Relaxed structures from a DFT study of B on C's site at the C core of the basal 30° Shockley partial in SiC (P63mc)

They can include metastable forms and reference structures, such as a clean host or a free molecule. Learned potentials proposed many of the starting structures, and made any amorphous part.

The defect in the dipole's cell (BC447Si448, charge -1), relaxed in r2SCAN:
896
Lattice="19.1785 -20.1684 -0.681 18.2296 20.1684 0.7312 0 0 12.3107" pbc="T T T"
Si 20.817 -2.199 0.134
C 15.402 -0.334 0.086
Si 11.874 0.274 0.062
C 17.268 -17.957 0.191
Si 20.833 -17.332 0.193
C 20.884 -15.441 0.247
C 20.897 -5.353 0.243
Si 19.105 -4.728 0.23
C 19.054 -2.834 0.16
C 24.432 -2.8 0.185
Si 15.492 -2.22 0.194
Si 26.208 -2.137 0.197
C 15.551 -15.435 0.285
Si 19.112 -14.809 0.259
C 19.139 -12.913 0.29
C 24.497 -12.923 0.312
Si 15.584 -12.289 0.325
Si 20.924 -12.289 0.291
C 15.592 -10.405 0.326
C 20.931 -10.397 0.302
Si 17.369 -9.773 0.302
Si 22.714 -9.762 0.323
C 17.363 -7.881 0.285
C 22.706 -7.86 0.317
Si 15.583 -7.262 0.3
Si 20.918 -7.244 0.284
C 15.565 -5.38 0.273
Si 13.784 -4.76 0.312
Si 24.473 -4.696 0.278
C 13.748 -2.876 0.274
Si 10.253 -2.311 0.345
C 13.805 -12.905 0.365
C 10.257 -10.393 0.428
C 26.286 -10.398 0.382
Si 12.036 -9.775 0.377
Si 28.071 -9.767 0.449
C 12.033 -7.895 0.358
Si 10.253 -7.285 0.42
Si 26.285 -7.211 0.391
C 10.25 -5.416 0.425
C 26.281 -5.298 0.358
C 28.066 -7.853 0.476
Si 8.48 -4.782 0.498
Si 29.895 -4.699 0.543
C 8.487 -2.906 0.538
C 31.673 -5.349 0.596
C 29.94 -2.801 0.603
Si 8.664 0.261 0.594
C 3.22 -2.844 0.666
Si 5 -2.219 0.651
Si 31.754 -2.192 0.689
C 5.072 -0.326 0.749
C 31.88 -0.297 0.836
Si 3.325 0.314 0.776
Si 35.421 0.321 0.837
Si 30.142 0.344 0.91
C 3.419 2.204 0.87
Si 7.038 2.792 0.925
C 8.808 2.127 0.965
C 30.202 2.242 1.025
Si 33.739 2.845 0.961
C 7.08 4.693 0.991
Si 5.3 5.341 0.961
Si 7.109 7.864 1.038
Si 28.48 2.971 1.142
Si 10.696 5.298 1.122
Si 32.017 5.374 1.07
C 10.689 7.219 1.12
C 12.503 4.71 1.241
C 28.49 4.826 1.164
Si 26.71 5.42 1.241
C 26.708 7.296 1.232
Si 12.473 7.852 1.204
Si 28.487 7.904 1.173
C 12.465 9.757 1.214
Si 24.926 10.399 1.229
C 24.929 12.279 1.224
Si 12.472 12.923 1.248
C 24.999 2.252 1.316
Si 12.529 2.8 1.336
C 23.183 4.753 1.323
Si 16.074 5.347 1.327
Si 21.404 5.372 1.343
C 16.053 7.247 1.282
C 21.385 7.264 1.31
Si 17.826 7.875 1.304
Si 23.153 7.896 1.285
C 17.819 9.766 1.292
C 23.15 9.776 1.267
Si 14.248 10.39 1.261
Si 19.596 10.399 1.293
C 14.254 12.293 1.281
C 19.604 12.293 1.3
Si 17.828 12.915 1.308
Si 23.159 12.909 1.271
C 17.853 14.806 1.339
C 23.174 14.791 1.302
Si 16.082 15.438 1.338
Si 21.411 15.432 1.337
Si 25.073 0.352 1.437
C 14.367 2.189 1.403
C 19.71 2.216 1.428
Si 17.918 2.835 1.427
Si 23.224 2.865 1.372
C 17.867 4.726 1.358
C 16.132 17.334 1.4
Si 17.923 17.964 1.417
C 23.344 -0.297 1.527
Si 19.806 0.321 1.535
C 18.001 19.859 1.495
C 18.061 -0.322 1.576
Si 14.45 0.298 1.598
C 19.928 -17.959 1.719
Si 18.165 -17.329 1.738
C 16.395 -2.848 1.734
C 21.731 -2.822 1.696
Si 18.149 -2.209 1.687
Si 23.501 -2.181 1.689
C 12.682 -0.381 1.689
C 18.213 -15.439 1.793
Si 16.445 -14.806 1.824
Si 21.791 -14.814 1.796
C 21.816 -12.915 1.828
Si 18.251 -12.29 1.834
Si 23.605 -12.293 1.85
C 18.26 -10.402 1.84
Si 20.039 -9.768 1.838
C 14.695 -7.883 1.848
C 20.031 -7.872 1.825
Si 18.248 -7.253 1.817
C 18.226 -5.366 1.781
C 23.582 -5.334 1.819
Si 16.441 -4.739 1.794
Si 21.782 -4.717 1.776
C 27.207 -2.72 1.816
Si 12.835 -2.24 1.807
C 16.47 -12.914 1.855
Si 12.923 -12.276 1.914
C 12.928 -10.4 1.907
C 23.608 -10.394 1.868
Si 14.702 -9.772 1.868
Si 25.393 -9.759 1.913
C 25.387 -7.846 1.919
Si 12.913 -7.267 1.885
Si 23.597 -7.23 1.861
C 12.895 -5.384 1.869
Si 11.114 -4.757 1.947
Si 27.191 -4.654 1.903
Si 9.364 -9.775 1.976
C 9.362 -7.901 1.964
Si 7.59 -7.277 2.023
Si 28.966 -7.224 2.033
C 7.597 -5.404 2.046
C 11.068 -2.836 1.958
C 28.976 -5.317 2.051
Si 5.84 -4.748 2.106
Si 7.668 -2.256 2.121
Si 29.052 -2.159 2.144
Si 32.582 -4.722 2.159
C 5.876 -2.856 2.164
C 32.632 -2.824 2.227
Si 2.349 -2.207 2.216
C 7.828 -0.366 2.199
Si 34.432 -2.201 2.266
C 2.418 -0.313 2.293
Si 0.667 0.319 2.315
Si 6.029 0.291 2.278
Si 27.635 0.55 2.348
C 34.52 -0.306 2.365
Si 32.762 0.329 2.402
C 6.115 2.178 2.438
Si 4.341 2.821 2.426
C 29.274 -0.293 2.455
C 32.844 2.219 2.495
C 4.389 4.716 2.485
Si 9.747 2.737 2.606
Si 31.092 2.861 2.566
C 9.765 4.674 2.618
C 31.125 4.749 2.615
Si 7.994 5.321 2.556
C 7.998 7.234 2.583
C 27.62 2.368 2.705
Si 29.37 5.418 2.695
C 29.376 7.294 2.704
Si 9.791 7.849 2.651
C 9.786 9.759 2.678
Si 11.569 10.392 2.745
Si 25.852 2.918 2.825
C 25.828 4.791 2.798
Si 13.389 5.326 2.799
Si 24.054 5.397 2.845
C 13.376 7.236 2.758
C 18.722 7.255 2.85
C 24.043 7.281 2.821
Si 15.152 7.865 2.81
Si 20.493 7.884 2.846
Si 25.817 7.903 2.778
C 15.145 9.761 2.806
C 20.486 9.77 2.83
C 25.815 9.776 2.76
Si 16.925 10.394 2.829
Si 22.262 10.402 2.81
C 11.569 12.303 2.771
C 16.933 12.292 2.842
C 22.268 12.29 2.812
Si 15.153 12.915 2.83
Si 20.496 12.915 2.84
B 11.58 2.128 2.885
C 22.358 2.23 2.93
Si 15.232 2.817 2.948
C 15.191 4.713 2.866
C 20.528 4.736 2.894
Si 18.744 5.359 2.89
C 15.179 14.809 2.862
C 20.517 14.802 2.87
Si 18.75 15.436 2.888
C 18.795 17.33 2.945
C 26.055 -0.247 2.99
Si 22.446 0.335 3.047
C 17.042 2.206 2.975
Si 20.577 2.847 2.953
C 15.405 -0.336 3.134
C 20.701 -0.311 3.094
Si 17.147 0.311 3.09
C 19.051 -2.834 3.24
Si 20.814 -2.198 3.214
C 17.268 -17.957 3.268
Si 20.834 -17.333 3.27
C 20.885 -15.441 3.325
Si 19.112 -14.809 3.336
C 15.565 -5.38 3.348
C 20.896 -5.354 3.322
Si 19.104 -4.728 3.309
C 13.745 -2.875 3.337
C 24.449 -2.787 3.262
Si 15.49 -2.22 3.26
Si 26.236 -2.118 3.28
Si 11.792 0.231 3.311
C 15.551 -15.435 3.362
C 13.806 -12.905 3.442
C 19.139 -12.914 3.368
C 24.495 -12.921 3.391
Si 15.585 -12.289 3.401
Si 20.924 -12.289 3.368
C 15.592 -10.405 3.4
C 20.931 -10.398 3.38
Si 17.369 -9.772 3.379
Si 22.714 -9.763 3.401
C 12.034 -7.896 3.435
C 17.363 -7.881 3.361
C 22.705 -7.861 3.395
Si 15.583 -7.262 3.377
Si 20.918 -7.244 3.362
C 26.283 -5.298 3.434
Si 13.784 -4.76 3.387
Si 24.479 -4.689 3.355
C 10.256 -10.391 3.507
C 26.286 -10.399 3.462
Si 12.037 -9.775 3.453
Si 28.071 -9.768 3.527
Si 10.253 -7.288 3.488
Si 26.285 -7.211 3.468
C 10.248 -5.42 3.495
C 28.067 -7.853 3.553
Si 8.475 -4.793 3.586
Si 29.894 -4.7 3.625
C 8.47 -2.927 3.648
Si 10.226 -2.322 3.611
C 31.673 -5.349 3.674
C 3.22 -2.844 3.737
C 29.936 -2.803 3.693
Si 5.002 -2.219 3.72
Si 31.748 -2.187 3.774
C 5.081 -0.326 3.792
Si 3.329 0.313 3.834
Si 8.602 0.268 3.848
C 31.86 -0.293 3.932
Si 35.423 0.321 3.915
C 3.422 2.203 3.946
Si 30.102 0.352 4.005
Si 7.024 2.802 4.024
Si 33.739 2.846 4.038
Si 5.298 5.344 4.042
C 8.775 2.141 4.088
C 30.205 2.24 4.109
C 7.074 4.699 4.072
Si 32.018 5.374 4.147
Si 7.109 7.863 4.117
C 10.204 -0.536 4.192
Si 28.474 2.927 4.229
C 28.486 4.802 4.245
Si 10.702 5.29 4.186
C 10.69 7.215 4.197
C 12.513 4.712 4.343
Si 26.712 5.415 4.319
C 26.709 7.294 4.31
Si 12.473 7.85 4.282
Si 28.487 7.906 4.251
C 12.465 9.756 4.293
C 23.15 9.776 4.344
Si 14.248 10.39 4.338
Si 24.927 10.4 4.306
C 24.929 12.28 4.301
Si 12.472 12.923 4.325
Si 23.16 12.91 4.346
C 24.999 2.261 4.39
Si 12.536 2.793 4.432
Si 23.225 2.866 4.447
C 17.865 4.725 4.436
C 23.183 4.754 4.399
Si 16.072 5.346 4.404
Si 21.404 5.373 4.42
C 16.052 7.246 4.361
C 21.385 7.265 4.387
Si 17.826 7.875 4.382
Si 23.153 7.897 4.362
C 17.819 9.766 4.37
Si 19.596 10.399 4.37
C 14.253 12.293 4.359
C 19.604 12.293 4.378
Si 17.828 12.915 4.386
C 17.853 14.805 4.417
C 23.175 14.792 4.375
Si 16.082 15.438 4.416
Si 21.411 15.432 4.413
Si 25.113 0.37 4.498
C 14.376 2.19 4.508
C 19.707 2.215 4.507
Si 17.914 2.834 4.505
C 16.133 17.334 4.477
Si 17.923 17.964 4.494
C 23.364 -0.289 4.587
Si 19.796 0.32 4.615
C 18.002 19.859 4.574
C 18.044 -0.321 4.657
Si 14.531 0.298 4.666
C 19.93 -17.96 4.796
Si 18.166 -17.33 4.816
C 16.385 -2.844 4.813
C 21.735 -2.82 4.77
Si 18.142 -2.208 4.766
Si 23.506 -2.174 4.762
C 12.853 -0.392 4.77
C 18.214 -15.44 4.87
Si 16.445 -14.806 4.902
Si 21.788 -14.811 4.875
C 16.469 -12.913 4.933
C 21.815 -12.913 4.906
Si 18.251 -12.29 4.912
Si 23.605 -12.293 4.928
C 18.259 -10.402 4.918
C 23.609 -10.395 4.947
Si 14.707 -9.778 4.945
Si 20.038 -9.768 4.916
C 14.706 -7.897 4.926
C 20.029 -7.872 4.903
Si 18.246 -7.252 4.895
Si 23.598 -7.23 4.937
C 12.93 -5.424 4.948
C 18.223 -5.365 4.859
C 23.583 -5.334 4.894
Si 16.436 -4.737 4.873
Si 21.784 -4.716 4.852
C 27.198 -2.73 4.897
Si 12.878 -2.266 4.891
Si 12.924 -12.275 4.991
C 12.929 -10.399 4.985
Si 25.394 -9.759 4.991
C 9.365 -7.894 5.043
C 25.388 -7.845 4.997
Si 12.931 -7.288 4.963
Si 11.155 -4.841 5.022
Si 27.189 -4.658 4.982
C 11.17 -3.018 5.03
Si 9.366 -9.772 5.054
Si 7.588 -7.279 5.103
Si 28.965 -7.225 5.111
C 7.59 -5.409 5.128
C 28.973 -5.32 5.129
Si 5.83 -4.755 5.185
Si 32.583 -4.723 5.236
C 5.843 -2.87 5.245
Si 7.604 -2.25 5.201
Si 29.022 -2.148 5.223
C 32.637 -2.827 5.303
Si 2.356 -2.208 5.293
Si 34.434 -2.201 5.342
C 7.611 -0.359 5.3
C 2.436 -0.313 5.369
C 34.527 -0.306 5.44
Si 0.675 0.318 5.393
Si 5.929 0.305 5.37
C 29.162 -0.262 5.515
Si 32.774 0.33 5.47
C 6.086 2.19 5.526
Si 4.327 2.832 5.51
C 32.848 2.22 5.572
Si 31.096 2.863 5.64
C 4.383 4.722 5.564
Si 8.005 5.306 5.63
Si 9.808 2.731 5.668
C 9.798 4.65 5.696
C 31.126 4.751 5.691
C 8.007 7.223 5.66
Si 9.795 7.847 5.726
C 27.592 2.372 5.778
Si 29.371 5.42 5.764
C 13.378 7.24 5.843
C 29.377 7.296 5.778
C 9.786 9.757 5.756
C 25.816 9.778 5.837
Si 11.569 10.392 5.822
C 11.569 12.302 5.849
C 10.243 -0.527 5.914
Si 25.838 2.928 5.9
C 25.822 4.797 5.878
Si 13.394 5.333 5.879
Si 24.051 5.4 5.923
C 18.723 7.256 5.927
C 24.042 7.284 5.899
Si 15.154 7.867 5.889
Si 20.493 7.884 5.924
Si 25.817 7.904 5.855
C 15.145 9.762 5.884
C 20.487 9.771 5.908
Si 16.926 10.395 5.906
Si 22.263 10.403 5.888
C 16.933 12.292 5.92
C 22.269 12.292 5.89
Si 15.153 12.915 5.908
Si 20.497 12.916 5.917
C 15.179 14.808 5.939
C 20.519 14.803 5.948
C 25.948 -0.285 6.046
C 11.643 2.151 5.985
C 22.363 2.23 6.007
Si 15.24 2.821 6.031
Si 20.58 2.847 6.03
C 15.193 4.716 5.95
C 20.53 4.736 5.971
Si 18.745 5.36 5.966
Si 18.751 15.437 5.965
C 18.798 17.332 6.023
Si 22.458 0.335 6.114
Si 27.59 0.554 6.142
C 17.045 2.207 6.062
C 15.399 -0.332 6.247
C 20.71 -0.311 6.166
Si 11.87 0.264 6.207
Si 17.145 0.312 6.189
C 17.267 -17.957 6.346
Si 20.832 -17.332 6.35
C 19.054 -2.834 6.315
C 24.433 -2.8 6.34
Si 20.817 -2.199 6.289
C 15.551 -15.435 6.441
C 20.884 -15.441 6.403
Si 19.112 -14.809 6.415
C 19.139 -12.913 6.446
Si 20.924 -12.289 6.446
C 17.363 -7.881 6.441
Si 20.918 -7.244 6.439
C 15.564 -5.379 6.429
C 20.897 -5.353 6.398
Si 19.105 -4.728 6.385
Si 24.473 -4.696 6.433
C 13.746 -2.872 6.44
Si 15.492 -2.218 6.352
Si 26.208 -2.137 6.352
C 13.805 -12.905 6.52
C 24.5 -12.926 6.468
Si 15.584 -12.289 6.481
C 15.592 -10.405 6.481
C 20.931 -10.398 6.458
C 26.287 -10.402 6.538
Si 12.037 -9.776 6.532
Si 17.369 -9.772 6.458
Si 22.714 -9.762 6.478
C 12.033 -7.896 6.514
C 22.706 -7.86 6.473
Si 15.583 -7.262 6.455
Si 26.285 -7.211 6.547
C 26.281 -5.298 6.514
Si 13.783 -4.758 6.471
Si 10.252 -2.321 6.502
C 10.257 -10.393 6.584
Si 28.071 -9.769 6.605
C 28.066 -7.854 6.631
Si 10.253 -7.287 6.576
C 10.249 -5.418 6.582
Si 8.48 -4.786 6.654
Si 29.895 -4.698 6.698
C 8.486 -2.911 6.694
Si 8.668 0.247 6.749
C 31.673 -5.349 6.751
C 3.219 -2.845 6.821
C 29.94 -2.801 6.759
Si 4.999 -2.22 6.806
Si 31.754 -2.192 6.845
C 5.07 -0.328 6.905
Si 3.324 0.313 6.932
C 31.88 -0.297 6.991
Si 35.42 0.321 6.992
C 3.418 2.203 7.028
Si 30.142 0.344 7.065
C 8.847 2.115 7.136
Si 7.051 2.785 7.088
Si 33.738 2.845 7.116
C 7.088 4.685 7.147
Si 5.304 5.337 7.117
C 30.202 2.242 7.18
Si 32.017 5.374 7.225
Si 7.113 7.859 7.193
Si 28.48 2.971 7.297
C 28.49 4.826 7.319
Si 10.7 5.293 7.27
C 10.691 7.213 7.276
Si 28.487 7.904 7.329
C 12.501 4.688 7.414
Si 26.71 5.42 7.396
C 16.055 7.249 7.439
C 26.708 7.297 7.388
Si 12.474 7.855 7.36
Si 23.154 7.896 7.44
C 12.464 9.758 7.371
C 17.819 9.767 7.448
C 23.15 9.776 7.422
Si 14.248 10.39 7.416
Si 19.597 10.399 7.448
Si 24.926 10.399 7.384
C 14.253 12.293 7.437
C 24.929 12.279 7.381
Si 12.472 12.923 7.403
Si 23.159 12.909 7.426
C 25 2.252 7.471
Si 12.524 2.784 7.512
Si 23.225 2.865 7.527
C 17.869 4.727 7.514
C 23.184 4.753 7.478
Si 16.078 5.35 7.482
Si 21.404 5.372 7.498
C 21.385 7.265 7.465
Si 17.828 7.876 7.459
C 19.604 12.293 7.455
Si 17.828 12.915 7.463
C 17.853 14.806 7.495
C 23.174 14.791 7.457
Si 16.082 15.438 7.494
Si 21.411 15.432 7.493
Si 25.074 0.353 7.592
C 14.346 2.19 7.58
C 19.712 2.216 7.585
Si 17.922 2.837 7.583
C 16.132 17.334 7.555
Si 17.922 17.964 7.572
C 18.001 19.859 7.65
C 18.063 -0.322 7.732
C 23.344 -0.297 7.682
Si 19.808 0.321 7.691
Si 18.151 -2.21 7.843
Si 23.501 -2.181 7.844
Si 14.452 0.298 7.758
C 19.926 -17.959 7.874
Si 18.164 -17.329 7.893
C 18.213 -15.439 7.948
C 18.227 -5.366 7.937
Si 16.442 -4.739 7.95
Si 21.782 -4.717 7.931
C 16.397 -2.848 7.89
C 21.731 -2.823 7.851
C 12.666 -0.356 7.858
Si 16.445 -14.806 7.979
Si 21.792 -14.815 7.951
C 16.47 -12.914 8.01
C 21.817 -12.915 7.983
Si 18.251 -12.29 7.99
Si 23.607 -12.294 8.004
C 18.259 -10.402 7.995
C 23.609 -10.395 8.023
Si 14.702 -9.772 8.023
Si 20.038 -9.768 7.993
C 14.695 -7.883 8.004
C 20.031 -7.872 7.98
Si 12.913 -7.267 8.041
Si 18.248 -7.253 7.972
Si 23.598 -7.23 8.016
C 12.895 -5.384 8.026
C 23.582 -5.334 7.975
C 27.207 -2.72 7.971
Si 12.83 -2.234 7.968
Si 12.923 -12.276 8.07
C 12.928 -10.4 8.063
Si 9.364 -9.775 8.132
Si 25.394 -9.76 8.068
C 9.362 -7.901 8.12
C 25.387 -7.847 8.075
Si 11.115 -4.759 8.104
Si 27.191 -4.654 8.059
C 11.069 -2.838 8.115
Si 7.59 -7.276 8.18
Si 28.965 -7.223 8.188
C 7.598 -5.402 8.203
C 28.976 -5.316 8.206
Si 5.839 -4.749 8.262
Si 32.582 -4.722 8.314
C 5.875 -2.857 8.32
Si 7.667 -2.258 8.275
Si 29.052 -2.159 8.299
C 32.632 -2.824 8.382
Si 2.348 -2.208 8.371
Si 34.432 -2.201 8.421
C 7.823 -0.368 8.354
C 2.416 -0.314 8.448
Si 6.026 0.288 8.432
C 34.52 -0.306 8.52
Si 0.666 0.319 8.471
Si 27.636 0.55 8.502
C 29.274 -0.293 8.61
Si 32.762 0.329 8.557
C 6.121 2.175 8.595
Si 4.342 2.82 8.582
C 4.392 4.714 8.64
C 32.844 2.219 8.651
Si 31.092 2.861 8.721
Si 8.002 5.307 8.711
C 8.007 7.223 8.738
Si 9.783 2.724 8.767
C 9.791 4.646 8.776
C 31.124 4.749 8.77
Si 29.37 5.418 8.85
Si 9.794 7.848 8.805
C 9.786 9.757 8.833
C 27.621 2.368 8.861
C 13.377 7.235 8.914
C 29.376 7.294 8.86
Si 25.817 7.903 8.933
C 25.815 9.776 8.915
Si 11.569 10.394 8.9
C 11.569 12.303 8.927
C 11.609 2.137 9.049
Si 25.852 2.917 8.98
C 15.194 4.716 9.022
C 20.53 4.736 9.049
C 25.828 4.791 8.954
Si 13.395 5.33 8.952
Si 18.747 5.361 9.045
Si 24.054 5.397 9.001
C 18.723 7.256 9.005
C 24.043 7.281 8.977
Si 15.155 7.866 8.965
Si 20.494 7.884 9.002
C 15.145 9.762 8.961
C 20.487 9.771 8.985
Si 16.926 10.395 8.984
Si 22.262 10.403 8.966
C 16.932 12.293 8.998
C 22.268 12.29 8.968
Si 15.153 12.916 8.985
Si 20.496 12.915 8.995
C 15.179 14.809 9.017
C 20.517 14.802 9.026
Si 18.75 15.436 9.043
C 26.055 -0.247 9.146
C 17.044 2.206 9.131
C 22.361 2.23 9.085
Si 15.241 2.823 9.105
Si 20.58 2.847 9.108
C 18.794 17.33 9.101
C 20.703 -0.312 9.248
Si 17.151 0.31 9.245
Si 22.447 0.335 9.202
C 15.407 -0.336 9.289
C 17.267 -17.957 9.423
Si 20.833 -17.333 9.424
C 19.053 -2.835 9.395
C 24.449 -2.787 9.417
Si 15.493 -2.222 9.416
Si 20.815 -2.199 9.369
Si 26.236 -2.117 9.436
C 15.551 -15.435 9.518
C 20.885 -15.442 9.48
Si 19.112 -14.809 9.491
C 19.139 -12.914 9.523
C 24.498 -12.922 9.545
Si 20.925 -12.29 9.523
C 20.931 -10.398 9.535
Si 17.369 -9.772 9.535
C 17.362 -7.881 9.517
Si 15.583 -7.262 9.533
Si 20.918 -7.244 9.517
C 15.564 -5.379 9.503
C 20.897 -5.354 9.477
Si 13.783 -4.758 9.542
Si 19.105 -4.729 9.464
Si 24.479 -4.689 9.511
C 13.745 -2.87 9.493
Si 11.796 0.258 9.458
C 13.806 -12.905 9.598
Si 15.584 -12.289 9.557
C 15.592 -10.405 9.556
C 26.287 -10.401 9.616
Si 12.036 -9.776 9.608
Si 22.714 -9.763 9.556
C 12.033 -7.896 9.591
C 22.705 -7.862 9.55
Si 10.253 -7.287 9.644
Si 26.285 -7.211 9.623
C 26.283 -5.298 9.589
C 10.256 -10.391 9.662
Si 28.071 -9.768 9.682
C 28.066 -7.853 9.708
C 10.248 -5.418 9.651
Si 8.477 -4.789 9.742
C 31.673 -5.349 9.83
Si 29.894 -4.7 9.781
C 8.475 -2.917 9.804
C 29.936 -2.803 9.849
Si 10.231 -2.314 9.76
C 3.22 -2.844 9.893
Si 5 -2.22 9.876
Si 31.748 -2.187 9.929
C 5.079 -0.326 9.947
Si 3.328 0.313 9.988
Si 8.594 0.265 9.998
C 31.86 -0.293 10.088
Si 35.422 0.321 10.07
C 3.421 2.203 10.099
Si 30.102 0.352 10.16
C 8.809 2.14 10.232
Si 7.035 2.802 10.173
Si 33.738 2.846 10.193
C 7.08 4.697 10.227
Si 5.3 5.343 10.196
C 10.219 -0.505 10.321
C 30.205 2.24 10.265
Si 10.701 5.296 10.349
Si 32.018 5.374 10.302
Si 7.112 7.86 10.272
Si 28.474 2.927 10.384
C 28.486 4.802 10.4
C 10.691 7.215 10.353
Si 12.474 7.855 10.436
Si 28.487 7.906 10.407
C 12.464 9.758 10.447
C 25 2.261 10.545
C 12.506 4.693 10.479
Si 26.712 5.414 10.475
C 16.054 7.247 10.515
C 21.385 7.265 10.543
C 26.709 7.294 10.465
Si 17.828 7.876 10.537
Si 23.154 7.897 10.517
C 17.819 9.766 10.525
C 23.15 9.776 10.499
Si 14.248 10.391 10.494
Si 19.597 10.399 10.526
Si 24.927 10.4 10.461
C 14.253 12.293 10.514
C 19.604 12.293 10.533
C 24.929 12.281 10.457
Si 12.472 12.923 10.481
Si 17.828 12.915 10.542
Si 23.159 12.91 10.502
C 23.174 14.792 10.53
C 14.363 2.192 10.646
Si 12.536 2.796 10.572
Si 23.225 2.866 10.602
C 17.868 4.726 10.591
C 23.183 4.754 10.555
Si 16.077 5.348 10.56
Si 21.405 5.373 10.575
C 17.853 14.805 10.573
Si 16.082 15.438 10.571
Si 21.411 15.432 10.568
C 16.133 17.334 10.632
Si 17.923 17.964 10.65
C 23.365 -0.289 10.743
Si 25.113 0.37 10.653
C 19.711 2.215 10.661
Si 17.921 2.834 10.659
C 18.001 19.859 10.729
C 18.046 -0.322 10.81
Si 14.537 0.298 10.821
Si 19.798 0.32 10.769
C 21.735 -2.82 10.926
Si 18.144 -2.209 10.92
Si 23.506 -2.174 10.917
C 12.849 -0.368 10.913
C 19.93 -17.96 10.951
Si 18.166 -17.33 10.971
C 18.214 -15.44 11.026
Si 21.787 -14.81 11.029
C 18.224 -5.365 11.015
C 23.583 -5.334 11.049
Si 16.437 -4.738 11.028
Si 21.784 -4.716 11.007
C 16.387 -2.846 10.967
Si 12.877 -2.259 11.043
Si 16.445 -14.806 11.057
C 16.469 -12.913 11.088
C 21.815 -12.912 11.061
Si 12.924 -12.275 11.147
Si 18.251 -12.29 11.067
Si 23.605 -12.293 11.083
C 12.928 -10.399 11.14
C 18.259 -10.402 11.073
C 23.609 -10.394 11.101
Si 14.707 -9.778 11.101
Si 20.038 -9.768 11.071
Si 25.394 -9.758 11.145
C 14.706 -7.896 11.081
C 20.03 -7.872 11.058
Si 12.93 -7.288 11.118
Si 18.246 -7.253 11.05
Si 23.598 -7.23 11.092
C 12.928 -5.424 11.101
Si 27.189 -4.657 11.137
C 27.198 -2.73 11.052
Si 9.366 -9.771 11.21
C 9.365 -7.893 11.198
C 25.388 -7.845 11.152
Si 11.155 -4.836 11.178
C 11.169 -3.008 11.183
Si 7.589 -7.277 11.258
Si 28.965 -7.225 11.266
C 7.59 -5.406 11.283
C 28.973 -5.32 11.284
Si 5.83 -4.754 11.34
Si 32.583 -4.723 11.391
C 5.843 -2.869 11.399
Si 2.355 -2.208 11.449
Si 7.604 -2.247 11.357
Si 29.022 -2.148 11.378
C 32.637 -2.827 11.458
Si 34.434 -2.201 11.498
C 7.613 -0.356 11.452
C 2.436 -0.313 11.525
Si 0.675 0.318 11.548
Si 5.928 0.306 11.523
C 34.527 -0.306 11.595
Si 32.774 0.331 11.626
C 29.162 -0.262 11.671
C 6.087 2.192 11.67
C 32.848 2.22 11.728
Si 4.327 2.833 11.659
C 4.383 4.723 11.718
Si 9.8 2.739 11.84
Si 31.096 2.863 11.795
C 31.126 4.751 11.847
Si 8.003 5.31 11.79
C 8.006 7.226 11.816
C 27.592 2.372 11.934
C 9.795 4.657 11.853
Si 29.371 5.42 11.919
C 29.377 7.295 11.934
Si 9.794 7.849 11.884
C 9.786 9.759 11.91
C 25.822 4.797 12.033
Si 13.394 5.335 12.031
C 13.377 7.24 11.988
Si 15.154 7.867 12.042
Si 25.818 7.904 12.01
C 15.145 9.762 12.039
C 25.816 9.778 11.992
Si 11.569 10.393 11.978
Si 22.263 10.403 12.043
C 11.569 12.303 12.004
C 22.269 12.292 12.045
C 10.245 -0.509 12.062
C 11.64 2.157 12.078
Si 25.838 2.928 12.055
C 15.193 4.715 12.099
C 20.53 4.736 12.126
Si 18.745 5.36 12.123
Si 24.051 5.4 12.078
C 18.723 7.256 12.083
C 24.042 7.284 12.054
Si 20.493 7.884 12.079
C 20.487 9.771 12.063
Si 16.926 10.395 12.062
C 16.933 12.292 12.075
Si 15.153 12.915 12.063
Si 20.496 12.916 12.073
C 15.179 14.808 12.095
C 20.518 14.803 12.104
Si 18.751 15.437 12.121
C 25.948 -0.285 12.202
C 17.048 2.206 12.206
C 22.363 2.23 12.163
Si 15.244 2.821 12.183
Si 20.58 2.846 12.185
C 18.798 17.332 12.178
C 20.71 -0.311 12.322
Si 17.146 0.311 12.341
Si 22.458 0.335 12.269
Si 27.59 0.554 12.297
